Relaxed structures: amorphous SiO2/HfO2 with an oxide layer of 50% Eu and 50% Lu

Each slab has the added oxide between SiO2 below and HfO2 above. Learned potentials melted, quenched and relaxed it. DFT then relaxed only its middle, for up to 12 steps.

A slab (Eu4Hf24Lu4O108Si24), relaxed in r2SCAN:
164
Lattice="10.5 0 0 0 10.5 0 0 0 29" pbc="T T F"
O 8.34 2.939 5.11
O 9.342 5.638 5.349
O 2.795 9.296 5.54
O 4.373 0.968 5.698
O 0.444 3.66 5.708
O 0.24 7.899 5.673
Si 9.357 4.074 5.796
O 2.63 5.498 5.814
O 7.881 7.636 6.07
O 5.598 9.187 6.12
O 5.832 3.13 6.238
Si 9.432 7.019 6.217
Si 4.148 9.952 6.245
O 2.979 3.093 6.314
Si 1.805 4.212 6.439
O 5.072 6.774 6.407
Si 1.552 8.604 6.412
Si 4.413 2.364 6.546
Si 7.42 2.819 6.518
Si 6.339 7.835 6.684
Si 3.541 6.37 6.862
O 8.438 3.956 7.194
O 2.469 7.542 7.277
O 0.802 9.751 7.276
O 7.462 1.465 7.451
O 9.897 6.681 7.757
O 3.784 10.035 7.838
O 1.189 4.68 7.896
O 4.423 2.023 8.134
O 3.766 5.393 8.137
O 6.7 7.83 8.262
Si 0.62 0.262 8.515
O 9.77 1.144 8.502
O 1.883 1.278 8.516
Si 3.447 0.871 8.699
Si 0.252 5.694 8.757
Si 8.202 1.289 8.906
O 7.703 10.35 9.505
O 9.538 4.926 9.579
Si 3.191 5.637 9.649
Si 7.234 8.667 9.575
O 0.373 9.764 9.738
O 1.561 6.033 9.776
O 8.124 2.551 9.895
O 3.795 0.877 10.295
Si 8.319 4.13 10.335
O 6.747 4.665 10.319
O 3.957 6.934 10.287
O 8.467 8.036 10.322
O 3.946 4.447 10.494
O 5.973 8.886 10.587
Si 5.422 4.267 11.211
Eu 9.439 9.755 11.365
O 2.926 8.996 11.485
O 5.475 2.644 11.562
Si 4.396 1.384 11.704
Si 3.608 7.57 11.699
O 0.987 0.274 11.89
O 8.757 4.162 11.891
Si 5.988 9.231 12.17
O 5.22 0.139 12.376
O 0.897 3.538 12.355
O 0.59 8.288 12.536
Si 1.753 9.509 12.451
O 2.605 6.602 12.566
O 4.966 7.901 12.649
O 5.441 4.985 12.693
Si 10.06 4.223 12.846
O 3.456 1.987 12.888
O 7.368 9.188 12.969
O 9.214 0.949 13.148
O 10.415 5.801 13.133
Si 1.1 6.878 13.258
Eu 1.145 1.7 13.461
O 2.227 9.862 13.932
Lu 5.103 3.089 14.057
O 7.022 2.418 14.186
O 9.59 3.317 14.176
Si 8.564 1.977 14.252
Hf 5.341 6.576 14.31
O 1.446 7.146 14.786
O 4.533 4.916 15.204
Eu 8.175 9.404 15.242
O 6.726 7.464 15.297
O 4.036 7.602 15.385
O 8.825 1.135 15.643
O 4.255 1.946 15.717
O 1.282 1.184 15.768
Lu 1.814 9.138 15.83
Lu 2.723 6.003 16.04
O 10.273 8.886 16.019
O 1.437 4.284 16.321
Hf 2.437 2.579 16.503
O 6.401 10.133 16.509
Lu 10.142 1.038 17.335
Hf 5.389 1.1 17.288
Eu 5.416 8.08 17.269
O 1.703 7.298 17.442
O 6.383 2.978 17.655
O 6.605 6.102 17.71
O 3.977 10.115 17.695
O 9.174 3.013 17.753
O 3.951 6.16 17.815
O 8.942 9.794 17.848
O 3.82 3.087 17.921
O 9.495 6.381 17.896
Hf 10.38 4.563 18.036
O 1.202 10.029 17.979
O 1.263 2.391 18.196
Hf 10.438 8.3 18.153
Hf 5.341 4.631 18.254
O 6.524 0.96 19.07
O 6.729 8.225 19.14
O 1.449 4.867 19.225
Hf 7.794 2.823 19.251
Hf 7.847 6.412 19.276
Hf 2.601 6.626 19.327
Hf 2.723 9.836 19.326
Hf 7.764 9.916 19.425
Hf 2.618 3.097 19.501
O 6.703 4.594 19.699
O 1.331 8.182 19.705
O 9.045 1.196 19.806
O 9.209 4.607 19.757
O 9.148 8.141 19.833
O 3.897 8.2 19.757
O 3.421 1.201 19.862
O 3.937 4.69 19.89
O 2.686 2.933 21.479
O 7.938 2.932 21.47
O 2.688 6.432 21.481
O 7.939 6.432 21.469
O 2.686 9.934 21.48
O 7.937 9.934 21.47
O 5.212 2.928 21.675
O 10.465 2.929 21.67
O 5.213 6.427 21.673
O 10.466 6.43 21.668
O 5.212 9.928 21.675
O 10.464 9.928 21.671
Hf 4.099 1.179 21.967
Hf 9.351 1.179 21.955
Hf 4.099 4.678 21.966
Hf 9.351 4.679 21.954
Hf 4.101 8.178 21.965
Hf 9.352 8.178 21.954
Hf 1.434 2.928 23.062
Hf 6.688 2.927 23.056
Hf 1.434 6.428 23.062
Hf 6.688 6.427 23.056
Hf 1.434 9.927 23.063
Hf 6.688 9.927 23.057
O 2.729 1.181 23.439
O 7.981 1.181 23.427
O 2.728 4.678 23.438
O 7.981 4.68 23.425
O 2.729 8.181 23.436
O 7.98 8.18 23.424
O 0.288 1.178 23.483
O 5.542 1.177 23.488
O 0.287 4.679 23.484
O 5.541 4.678 23.487
O 0.287 8.177 23.484
O 5.541 8.177 23.488

A slab (Eu4Hf24Lu4O108Si24), relaxed in r2SCAN:
164
Lattice="10.5 0 0 0 10.5 0 0 0 29" pbc="T T F"
O 9.453 3.037 5.14
O 6.88 1.986 5.15
O 0.9 5.006 5.244
O 8.8 5.603 5.365
O 7.811 8.13 5.385
O 8.746 0.333 5.523
O 3.539 5.602 5.542
O 6.226 5.941 5.644
Si 8.409 1.913 5.726
O 4.389 0.881 5.803
O 4.967 3.49 5.849
Si 9.922 4.499 5.76
O 1.839 7.519 5.754
Si 2.026 5.938 6.007
Si 7.684 6.596 5.987
Si 5.539 1.998 6.073
O 10.185 8.838 6.073
Si 8.664 9.329 6.134
O 2.057 10.131 6.055
Si 4.941 5.082 6.16
Si 1.22 8.806 6.497
Si 3.386 0.126 6.844
O 8.416 2.32 7.297
O 10.035 4.465 7.389
O 3.985 9.291 7.53
O 5.978 1.661 7.619
O 1.813 5.718 7.608
O 7.998 6.759 7.601
O 8.048 9.364 7.654
O 4.933 5.23 7.763
O 3.024 1.074 8.088
O 1.264 8.725 8.118
O 1.68 3.224 8.186
Si 0.859 4.606 8.303
O 5.887 7.891 8.312
Si 7.259 2.281 8.413
Si 7.469 8.053 8.453
Si 4.512 8.521 8.831
Si 2.743 2.318 9.019
O 6.665 3.689 9.055
Si 5.162 4.359 9.106
O 4.082 3.194 9.251
O 3.536 7.344 9.321
O 10.129 10.442 9.351
Si 0.488 9.048 9.516
O 7.879 1.413 9.643
O 0.509 4.876 9.813
O 10.148 7.753 9.974
O 7.583 8.125 10.072
O 4.714 9.5 10.138
Si 9.154 0.733 10.404
O 2.323 1.653 10.387
O 4.851 5.34 10.407
Si 3.794 6.549 10.697
O 1.319 9.264 10.973
Si 1.222 4.958 11.248
O 2.288 6.179 11.209
O 9.96 1.752 11.344
O 8.625 10.09 11.461
Si 7.745 8.745 11.556
Si 4.761 9.138 11.737
O 4.347 7.544 11.847
Lu 2.001 0.526 11.936
O 1.709 3.638 11.94
Lu 0.146 7.57 11.945
O 10.447 5.447 12.157
O 6.316 9.121 12.238
O 8.547 7.726 12.574
O 3.825 10.092 12.634
Lu 10.337 3.196 12.782
O 1.186 1.696 13.66
O 8.377 3.909 13.78
O 2.702 5.567 13.966
O 5.676 2.74 14.136
O 0.258 6.929 14.26
Eu 8.403 6.343 14.474
Si 7.008 3.52 14.575
O 0.39 4.299 14.699
Si 1.278 5.66 14.676
O 0.951 9.903 14.725
Eu 4.189 4.243 14.818
O 6.404 5.028 15.03
Si 1.331 0.919 15.061
O 2.842 1.145 15.762
O 7.693 2.647 15.836
Eu 4.541 10.157 15.949
O 8.567 8.103 16.062
Eu 0.467 8.298 16.089
Lu 9.717 3.436 16.22
O 1.538 6.079 16.24
O 0.547 1.719 16.271
O 6.848 10.475 16.297
O 8.762 5.311 16.55
O 2.991 3.817 16.622
O 2.756 8.88 16.743
Hf 6.958 1.679 17.467
Hf 2.264 2.168 17.542
Hf 7.452 8.906 17.512
O 4.993 1.182 17.65
O 5.319 9.06 17.835
O 0.688 3.682 17.885
O 6.029 3.669 17.856
O 0.386 10.047 17.878
Hf 7.47 5.116 18.008
Hf 2.104 5.286 18.017
O 6.687 6.958 18.002
O 8.556 3.086 18.282
O 1.06 7.223 18.285
O 8.02 0.31 18.551
O 3.812 6.028 18.593
Hf 2.123 9.111 18.564
O 2.874 0.522 18.791
O 8.881 8.463 18.977
O 3.017 3.391 19.065
O 8.854 5.435 19.438
Hf 5.145 7.272 19.404
Hf 4.828 10.446 19.424
Hf 4.9 3.615 19.526
Hf 10.033 3.624 19.545
Hf 9.802 10.402 19.455
Hf 10.1 7.044 19.622
O 3.65 8.704 19.766
O 0.232 1.742 19.884
O 5.79 1.823 20.001
O 0.865 5.261 19.969
O 5.987 5.316 20.009
O 0.653 8.886 20.135
O 6.186 8.943 20.105
O 4.791 0.074 21.67
O 10.04 0.072 21.666
O 4.79 3.572 21.67
O 10.039 3.567 21.662
O 4.79 7.072 21.669
O 10.038 7.07 21.662
O 2.071 0.071 21.861
O 7.321 0.076 21.864
O 2.07 3.573 21.857
O 7.319 3.574 21.863
O 2.069 7.071 21.862
O 7.319 7.075 21.869
Hf 0.956 1.821 22.143
Hf 0.957 5.32 22.144
Hf 0.957 8.821 22.145
Hf 6.205 1.825 22.153
Hf 6.207 5.324 22.154
Hf 6.208 8.826 22.152
Hf 3.543 0.071 23.253
Hf 8.794 0.074 23.253
Hf 3.541 3.571 23.253
Hf 8.795 3.572 23.251
Hf 3.544 7.071 23.254
Hf 8.797 7.072 23.253
O 4.841 1.822 23.63
O 10.093 1.823 23.622
O 4.841 5.323 23.628
O 10.093 5.32 23.619
O 4.841 8.821 23.625
O 10.093 8.817 23.621
O 2.398 1.824 23.669
O 7.65 1.825 23.677
O 2.398 5.321 23.674
O 7.652 5.323 23.68
O 2.399 8.822 23.675
O 7.651 8.828 23.679

A slab (Eu4Hf24Lu4O108Si24), relaxed in r2SCAN:
164
Lattice="10.5 0 0 0 10.5 0 0 0 30" pbc="T T F"
O 8.882 0.385 5.409
O 0.942 1.291 5.503
O 3.593 0.827 5.636
O 0.524 9.231 5.632
O 6.196 0.616 5.722
O 0.556 6.672 5.864
Si 10.387 0.167 5.989
O 2.601 3.229 6.144
Si 2.325 1.642 6.245
O 7.774 2.646 6.202
Si 7.65 1.052 6.255
O 9.667 4.363 6.36
O 2.803 8.039 6.368
Si 1.197 8.036 6.484
Si 4.857 0.524 6.62
O 7.023 5.058 6.625
O 5.389 7.23 6.551
Si 0.125 5.529 6.93
Si 8.195 3.984 6.981
O 4.294 5.002 6.956
Si 5.708 5.776 7.213
Si 4.173 8.086 7.229
O 4.696 9.592 7.321
Si 2.924 4.26 7.36
O 10.269 0.291 7.599
O 1.544 5.079 7.59
O 7.701 0.554 7.807
O 2.305 1.253 7.848
O 4.858 1.587 7.878
O 9.619 6.216 8.024
O 0.794 8.129 8.082
O 8.791 8.791 8.504
Si 8.999 10.402 8.509
O 8.339 3.732 8.578
O 3.883 7.493 8.723
Si 3.509 1.893 8.755
O 3.242 3.494 8.765
O 5.988 5.991 8.801
Si 9.894 7.629 8.76
Si 4.956 6.809 9.761
O 9.322 0.303 10.022
Si 8.404 3.463 10.167
O 3.435 1.423 10.303
O 10.136 7.574 10.348
O 3.966 5.863 10.627
O 9.903 3.529 10.699
O 7.445 4.645 10.748
O 5.773 7.848 10.711
O 7.733 2.1 10.85
Si 8.293 0.625 11.227
O 7.02 10.125 11.171
O 1.325 5.805 11.426
Si 10.496 6.773 11.666
Si 2.945 1.206 11.843
Si 2.913 5.943 11.835
Si 6.332 8.841 11.882
O 2.497 10.099 11.892
O 9.208 5.941 12.143
Si 7.728 5.204 12.225
O 1.905 2.285 12.489
O 3.131 7.44 12.52
O 9.192 0.424 12.588
Eu 0.075 3.624 12.734
O 4.916 9.343 12.654
O 6.458 5.92 12.802
Si 3.28 9.015 12.794
O 4.16 1.387 12.928
O 3.334 4.881 12.952
O 0.364 7.675 12.971
O 7.238 8.41 13.112
O 8.234 3.952 13.169
Si 9.717 0.477 14.136
O 6.655 1.025 14.095
Lu 3.523 3.128 14.17
O 0.638 5.23 14.197
O 9.659 2.129 14.441
O 5.548 3.701 14.366
Eu 4.993 5.952 14.385
Si 0.405 6.807 14.373
O 3.18 9.365 14.38
Hf 4.961 0.16 14.469
Hf 7.264 2.812 14.466
O 0.724 10.492 14.554
Eu 7.72 8.359 15.238
O 9.569 7.071 15.278
O 8.856 10.319 15.343
O 1.521 7.46 15.38
O 3.855 1.437 15.599
O 6.696 6.242 15.736
O 3.564 4.706 15.768
O 5.646 9.28 15.766
Hf 1.712 9.406 15.97
O 7.665 2.856 16.395
Eu 9.875 1.833 16.732
Lu 0.064 6.623 17.149
O 1.309 0.63 17.334
O 3.279 9.622 17.353
Hf 3.386 1.21 17.576
O 0.725 8.617 17.576
Hf 3.649 4.945 17.692
O 8.687 5.315 17.73
Hf 6.738 5.945 17.668
O 7.291 7.977 17.733
O 4.775 6.735 17.795
Lu 5.301 8.923 17.775
O 2.646 3.037 17.928
O 1.849 5.871 17.92
O 5.365 0.931 17.994
O 8.338 1.004 18.04
O 5.646 4.134 17.951
Hf 6.716 2.369 18.081
O 10.214 3.178 18.535
Hf 1.441 9.812 19.247
O 10.151 6.59 19.362
Lu 8.474 8.002 19.546
O 2.932 0.938 19.601
Hf 9.13 4.627 19.619
Hf 1.498 2.868 19.681
O 10.018 9.45 19.688
O 7.6 2.835 19.837
O 3.054 4.671 19.815
Hf 8.986 0.683 19.854
O 7.339 6.105 19.864
Hf 1.582 6.202 19.901
O 2.445 8.095 19.869
O 0.458 1.157 20.025
O 7.378 9.83 20.024
O 0.509 4.492 20.472
O 4.816 9.755 21.028
O 4.873 2.765 21.061
O 4.811 6.325 21.15
Hf 3.809 0.994 21.631
O 8.226 1.101 21.649
O 2.386 2.747 21.63
O 8.32 4.522 21.576
O 8.207 7.957 21.636
Hf 3.922 4.527 21.7
Hf 3.801 8.075 21.688
O 2.365 9.842 21.703
O 2.42 6.296 21.755
Hf 6.755 2.785 21.954
Hf 6.755 6.289 21.953
Hf 6.755 9.786 21.957
O 5.865 1.036 22.579
O 10.34 2.776 22.61
O 5.867 4.537 22.572
O 10.339 6.282 22.613
O 5.864 8.036 22.58
O 10.339 9.78 22.622
Hf 9.277 1.034 23.326
Hf 9.279 4.535 23.313
Hf 9.277 8.035 23.322
O 2.917 1.032 23.499
Hf 1.591 2.781 23.546
O 2.919 4.536 23.498
Hf 1.592 6.283 23.548
O 2.921 8.035 23.51
Hf 1.592 9.78 23.552
O 8.063 2.784 23.673
O 8.061 6.279 23.669
O 8.06 9.78 23.679
O 0.552 1.035 24.395
O 0.552 4.53 24.386
O 0.551 8.029 24.393

A slab (Eu4Hf24Lu4O108Si24), relaxed in r2SCAN:
164
Lattice="10.5 0 0 0 10.5 0 0 0 29" pbc="T T F"
O 8.595 2.858 5.267
O 0.786 3.398 5.443
O 10.207 0.818 5.531
O 5.875 2.416 5.588
O 2.65 5.409 5.606
O 3.262 2.797 5.742
O 3.583 8.041 5.815
O 1.741 9.798 5.807
Si 10.053 2.413 5.869
O 4.184 0.282 6.027
Si 2.167 3.931 6.147
Si 7.246 3.088 6.168
O 9.866 8.601 6.226
Si 4.482 1.883 6.272
Si 0.245 10.005 6.341
O 5.073 6.066 6.379
Si 3.532 6.531 6.419
O 7.477 7.368 6.417
Si 3.209 9.513 6.403
O 7.181 4.684 6.451
Si 6.567 6.095 6.954
Si 8.673 8.107 7.249
O 10.048 2.59 7.479
O 7.49 2.323 7.577
O 2.063 4.099 7.781
O 4.572 2.184 7.862
O 2.935 6.519 7.94
O 0.291 10.341 7.932
O 3.147 9.309 8.005
O 8.343 9.506 8.044
Si 8.811 2.454 8.499
O 8.938 7.068 8.519
O 6.499 6.269 8.575
Si 2.335 5.307 8.852
Si 9.527 10.202 8.941
O 6.097 0.032 9.025
Si 5.179 1.386 9.148
O 9.062 1.167 9.397
O 8.321 3.614 9.57
O 3.607 4.518 9.602
Si 7.701 6.814 9.563
Si 3.35 9.725 9.562
O 3.811 0.784 9.8
O 5.995 2.419 10.065
O 1.394 5.794 10.078
O 4.531 8.754 10.107
O 7.102 8.204 10.201
Si 6.022 9.422 10.266
O 9.751 9.436 10.338
O 2.067 9.662 10.549
Si 7.029 3.566 10.573
O 8.154 5.975 10.831
O 5.929 4.76 10.878
Si 4.32 4.689 11.024
Si 1.846 5.685 11.691
O 3.501 5.897 11.724
O 6.19 10.136 11.675
Si 9.524 9.816 11.894
O 8.915 0.795 12.067
O 2.027 1.424 12.08
O 7.508 3.094 12.079
O 4.092 3.382 12.105
O 1.646 4.077 12.082
Si 2.024 10.266 12.071
Si 2.564 2.841 12.648
Lu 7.635 6.878 12.64
O 0.512 9.88 12.617
O 1.158 6.627 12.757
O 8.797 8.683 12.757
Si 8.291 1.933 13.003
O 3.045 9.606 13.08
O 5.666 7.479 13.348
Eu 5.175 9.739 13.56
O 4.323 1.46 13.727
Hf 5.669 2.931 13.678
O 6.173 4.929 13.675
O 7.003 1.457 13.87
O 9.361 2.598 13.996
O 8.993 6.41 14.096
Eu 0.117 7.951 14.216
O 2.345 2.895 14.284
Si 5.415 6.229 14.423
O 3.888 5.863 14.779
Lu 0.472 1.708 15.109
Lu 2.082 5.011 15.344
O 5.231 3.003 15.611
Eu 8.941 4.919 15.642
O 6.418 6.612 15.62
Hf 3.846 1.578 15.721
O 0.392 10.114 15.652
O 0.647 6.476 15.809
O 4.986 10.402 15.797
O 0.333 3.661 15.853
O 2.043 1.796 16.711
O 7.483 4.657 17.376
O 2.05 4.944 17.471
O 10.063 1.514 17.583
O 9.807 8.28 17.614
O 1.811 8.419 17.637
Hf 0.495 9.973 17.647
O 4.488 1.501 17.685
Eu 5.941 6.711 17.742
O 4.478 8.481 17.664
Hf 5.638 10.168 17.745
O 4.701 4.856 17.765
O 9.979 4.995 17.784
Lu 5.982 3.161 17.933
Hf 0.719 3.271 17.856
Hf 0.74 6.693 17.918
O 7.119 1.109 18.005
O 7.095 8.879 18.127
O 2.024 10.426 19.05
Hf 8.677 1.559 19.165
O 2.158 3.13 19.25
Hf 3.388 4.942 19.186
Hf 8.524 4.872 19.197
Hf 8.605 8.255 19.235
Hf 3.231 8.407 19.169
Hf 3.284 1.471 19.292
O 7.494 6.57 19.338
O 2.152 6.634 19.357
O 7.477 3.185 19.495
O 9.62 10.165 19.51
O 9.994 3.179 19.602
O 4.653 10.224 19.623
O 4.65 3.152 19.724
O 4.58 6.727 19.701
O 9.999 6.713 19.672
O 3.501 1.436 21.315
O 8.752 1.442 21.309
O 3.497 4.94 21.313
O 8.746 4.942 21.31
O 3.5 8.44 21.316
O 8.749 8.434 21.312
O 0.777 1.435 21.511
O 6.029 1.436 21.502
O 0.775 4.936 21.515
O 6.024 4.936 21.503
O 0.777 8.43 21.514
O 6.026 8.437 21.504
Hf 4.911 3.185 21.794
Hf 10.162 3.185 21.797
Hf 4.91 6.686 21.793
Hf 10.16 6.683 21.802
Hf 4.91 10.187 21.797
Hf 10.164 10.183 21.796
Hf 2.248 1.434 22.9
Hf 7.498 1.436 22.892
Hf 2.249 4.934 22.901
Hf 7.495 4.935 22.894
Hf 2.248 8.432 22.903
Hf 7.495 8.435 22.895
O 1.099 3.184 23.327
O 3.541 3.185 23.266
O 6.348 3.186 23.32
O 8.789 3.188 23.265
O 1.101 6.683 23.333
O 3.544 6.686 23.269
O 6.348 6.686 23.318
O 8.79 6.685 23.274
O 1.099 10.182 23.326
O 3.542 10.188 23.272
O 6.349 10.187 23.32
O 8.79 10.189 23.263

A slab (Eu4Hf24Lu4O108Si24), relaxed in r2SCAN:
164
Lattice="10.5 0 0 0 10.5 0 0 0 29" pbc="T T F"
O 8.186 3.61 5.25
O 2.804 2.815 5.268
O 5.684 2.677 5.416
O 4.209 0.537 5.479
O 9.304 6.249 5.506
O 7.726 0.898 5.633
O 0.268 4.088 5.589
O 0.856 7.983 5.691
Si 4.201 2.12 5.841
Si 7.235 2.443 5.924
Si 9.264 4.665 5.923
O 8.827 8.846 5.932
O 6.186 9.282 5.912
O 3.549 8.567 5.999
Si 1.425 3.113 6.16
Si 9.853 7.605 6.242
Si 4.667 9.713 6.3
Si 7.643 9.903 6.325
O 0.707 1.694 6.554
Si 2.077 8.446 6.674
O 1.689 9.894 7.279
O 4.124 2.274 7.447
O 7.365 2.613 7.546
O 1.978 3.761 7.545
O 8.797 4.752 7.477
Si 0.971 0.713 7.837
O 2.145 7.383 7.907
O 10.065 7.369 7.869
O 4.688 10.034 7.888
O 7.71 10.076 7.936
Si 2.926 2.761 8.414
Si 7.881 3.848 8.464
O 10.11 0.345 8.599
O 1.993 1.491 8.844
Si 0.854 7.152 8.872
O 6.555 4.448 9.249
Si 8.667 10.428 9.197
Si 4.631 10.207 9.439
O 3.408 3.356 9.832
O 0.911 5.824 9.793
O 8.636 3.589 9.907
O 3.101 10.133 9.936
O 5.252 1.123 9.957
O 0.837 8.303 10.002
O 7.855 0.974 10.093
O 5.481 9.089 10.239
O 9.072 9.334 10.344
Si 7.235 4.022 10.715
Si 6.526 1.196 10.969
Si 10.489 9.072 11.109
Si 2.714 0.036 11.448
Si 3.023 3.237 11.429
Si 0.884 5.532 11.435
O 6.651 2.701 11.524
O 1.608 4.044 11.629
O 1.183 10.033 11.73
O 2.636 1.624 11.8
O 7.031 5.075 11.859
Si 5.383 9.219 11.883
O 9.906 5.597 12.08
O 6.231 0.156 12.207
O 3.814 9.616 12.264
O 4.168 3.659 12.435
O 1.699 6.537 12.449
O 5.974 7.954 12.53
O 9.988 8.375 12.517
Eu 7.898 6.912 12.716
O 9.553 0.409 13.085
Lu 5.906 3.973 13.599
Lu 1.755 8.241 13.761
Si 9.454 9.474 13.768
Eu 0.734 1.536 13.965
O 10.093 3.427 13.974
O 7.959 9.047 14.108
Lu 0.278 5.48 14.284
O 6.522 5.887 14.26
O 2.409 10.179 14.291
O 7.235 2.495 14.64
O 8.919 6.367 14.74
O 0.048 9.147 14.887
Eu 6.87 0.226 15.121
O 4.71 4.008 15.429
O 1.448 7.025 15.361
Si 7.493 6.153 15.531
O 2.661 2.004 15.557
Hf 8.932 3.199 15.605
O 5.01 9.238 15.623
O 9.815 1.444 15.709
Hf 3.39 10.434 15.92
O 4.989 1.37 16.071
Si 4.014 2.736 16.057
O 10.472 4.575 16.127
O 7.426 4.808 16.44
O 7.066 7.406 16.433
Lu 0.447 8.212 16.972
O 1.868 9.982 17.156
O 6.873 10.223 17.41
Hf 5.707 8.378 17.455
O 4.083 3.053 17.681
O 9.259 3.056 17.745
O 4.697 6.534 17.742
Eu 0.266 1.133 17.808
O 9.582 9.704 17.752
O 1.429 3.029 17.943
Hf 5.692 4.673 17.868
O 9.847 6.534 17.893
O 4.305 10.018 17.937
O 6.605 2.864 17.962
Hf 0.204 4.627 18.082
Hf 5.615 1.168 18.284
O 1.95 7.948 18.719
O 7.085 8.146 19.003
O 7.091 5.046 19.169
O 1.892 5.063 19.18
Hf 8.3 9.867 19.23
Hf 2.83 2.948 19.338
Hf 3.279 6.507 19.31
Hf 8.454 6.617 19.332
Hf 2.819 9.74 19.258
O 1.938 1.038 19.418
Hf 8.123 2.903 19.369
O 7.067 1.063 19.614
O 9.51 1.27 19.731
O 4.408 4.668 19.669
O 4.372 1.445 19.799
O 9.532 4.668 19.793
O 4.269 8.267 19.82
O 9.484 8.273 19.907
O 3.146 2.984 21.415
O 8.396 2.992 21.418
O 3.151 6.49 21.414
O 8.399 6.488 21.42
O 3.149 9.995 21.418
O 8.4 9.989 21.419
O 0.424 2.99 21.614
O 5.674 2.987 21.612
O 0.427 6.488 21.608
O 5.677 6.49 21.616
O 0.426 9.989 21.616
O 5.679 9.989 21.609
Hf 4.56 1.238 21.902
Hf 9.812 1.238 21.902
Hf 4.563 4.738 21.898
Hf 9.81 4.739 21.903
Hf 4.564 8.24 21.9
Hf 9.812 8.238 21.903
Hf 1.898 2.987 23.002
Hf 7.145 2.987 23.002
Hf 1.899 6.487 22.997
Hf 7.149 6.488 23.005
Hf 1.898 9.988 23.004
Hf 7.147 9.988 23.002
O 0.749 1.239 23.43
O 3.191 1.24 23.378
O 5.998 1.238 23.428
O 8.44 1.241 23.373
O 0.751 4.741 23.428
O 3.193 4.737 23.368
O 6 4.738 23.427
O 8.442 4.74 23.378
O 0.751 8.236 23.428
O 3.192 8.24 23.37
O 6.001 8.242 23.43
O 8.443 8.238 23.376

A slab (Eu4Hf24Lu4O108Si24), relaxed in r2SCAN:
164
Lattice="10.5 0 0 0 10.5 0 0 0 29" pbc="T T F"
O 7.322 1.73 5.124
O 6.641 9.567 5.204
O 9.236 10.458 5.233
O 0.609 8.67 5.349
O 7.77 4.581 5.442
O 7.495 7.1 5.39
O 1.306 0.767 5.592
Si 7.697 0.242 5.676
O 10.034 6.24 5.655
O 2.22 6.694 5.849
O 4.83 7.526 5.791
Si 6.352 8.117 5.936
Si 0.179 10.134 5.887
Si 7.357 3.101 6.03
Si 8.454 5.959 6.032
O 3.028 2.708 6.063
Si 0.727 7.261 6.149
O 4.219 4.967 6.152
Si 3.73 6.478 6.416
O 5.844 3.1 6.648
Si 1.938 1.7 6.764
Si 4.263 3.494 6.819
O 8.655 2.882 6.959
O 7.672 0.173 7.31
O 6.643 8.289 7.519
O 0.143 10.117 7.517
O 0.671 2.4 7.565
O 8.443 6.073 7.665
O 0.541 7.594 7.75
O 2.887 0.908 7.851
O 3.634 6.554 8.014
Si 9.725 2.888 8.146
Si 7.491 9.409 8.319
O 3.903 3.24 8.411
Si 0.024 8.908 8.598
O 10.012 4.357 8.781
O 8.914 8.867 8.846
Si 3.444 1.804 9.133
Si 9.012 5.592 9.117
O 9.226 1.942 9.344
O 4.112 8.754 9.396
Si 3.82 7.143 9.501
O 6.618 9.759 9.618
O 4.55 0.844 9.802
O 10.063 6.592 9.84
O 7.731 5.432 10.054
O 0.652 8.855 10.133
Si 5.09 9.845 10.129
O 2.357 6.869 10.177
O 2.54 2.346 10.357
O 4.96 6.406 10.357
Lu 6.091 4.381 10.581
Si 0.852 7.168 10.589
O 6.986 2.543 10.686
Si 8.568 2.193 10.865
O 9.015 0.838 11.642
O 9.256 3.477 11.57
O 5.096 9.494 11.705
Si 2.412 2.536 12.008
Lu 0.206 10.27 12.001
O 0.588 6.67 12.095
O 1.764 1.107 12.475
O 1.62 3.831 12.453
Eu 5.863 7.328 12.454
O 5.673 4.977 12.557
O 3.905 2.543 12.73
O 1.959 8.963 12.678
Lu 10.248 4.593 12.917
Eu 3.564 10.266 13.238
O 9.959 9.032 13.548
O 7.384 7.464 13.928
Hf 1.02 7.585 13.855
Hf 4.791 3.904 13.996
O 4.55 8.197 14.007
O 10.285 6.201 14.547
O 9.417 3.745 14.664
O 6.021 2.659 14.795
O 2.56 6.75 14.754
Si 9.807 9.503 15.113
O 9.59 0.558 15.188
O 5.01 5.799 15.168
Si 4.068 7.144 15.155
O 3.212 0.111 15.463
Si 7.654 7.447 15.5
Eu 8.239 2.187 15.57
O 3.489 3.526 15.564
O 0.828 8.966 15.617
O 8.802 8.529 15.892
O 7.844 5.903 16.061
Hf 9.855 5.115 16.182
Eu 4.669 1.713 16.501
O 1.216 4.541 16.507
O 6.441 7.915 16.507
O 3.918 8.014 16.577
Hf 2.419 9.337 16.772
Si 2.722 4.212 16.855
O 6.769 0.887 16.953
Lu 6.037 5.524 17.226
O 9.019 3.497 17.363
O 3.578 5.478 17.452
O 5.484 3.486 17.595
O 9.93 6.382 17.734
O 4.175 10.343 17.889
O 2.766 3.041 18.036
Hf 5.525 8.725 18.071
O 9.108 0.382 18.167
Si 7.513 0.589 18.379
O 1.631 10.261 18.365
O 1.915 7.653 18.475
O 5.38 6.876 18.712
O 6.873 9.748 19.013
O 7.134 4.66 19.25
Hf 3.413 6.553 19.184
O 7.242 1.954 19.306
Hf 8.802 3.56 19.304
Hf 0.243 6.829 19.379
Hf 0.026 0.144 19.539
Hf 5.721 3.341 19.535
Hf 3.25 0.12 19.66
O 1.785 5.327 19.682
O 4.023 8.722 19.949
Hf 2.364 3.417 19.978
O 10.076 8.717 20.022
O 1.781 1.479 20.087
O 4.319 1.816 20.054
O 9.73 1.905 20.145
O 4.211 4.723 20.056
O 9.739 5.111 20.118
O 0.609 3.425 21.722
O 5.857 3.429 21.715
O 0.611 6.93 21.721
O 5.858 6.926 21.713
O 0.61 10.427 21.726
O 5.859 10.427 21.715
O 3.328 3.427 21.907
O 8.583 3.429 21.915
O 3.332 6.928 21.915
O 8.581 6.931 21.91
O 3.331 10.43 21.908
O 8.584 10.427 21.916
Hf 4.448 1.679 22.195
Hf 9.7 1.679 22.207
Hf 4.445 5.177 22.197
Hf 9.695 5.181 22.201
Hf 4.448 8.68 22.195
Hf 9.7 8.678 22.206
Hf 1.861 3.426 23.305
Hf 7.109 3.427 23.302
Hf 1.861 6.927 23.306
Hf 7.109 6.927 23.3
Hf 1.866 10.427 23.307
Hf 7.112 10.426 23.301
O 0.567 1.679 23.683
O 3.011 1.678 23.724
O 5.816 1.68 23.668
O 8.256 1.677 23.728
O 0.564 5.182 23.673
O 3.006 5.174 23.726
O 5.811 5.178 23.672
O 8.254 5.18 23.725
O 0.57 8.677 23.681
O 3.012 8.681 23.724
O 5.816 8.679 23.669
O 8.258 8.675 23.728
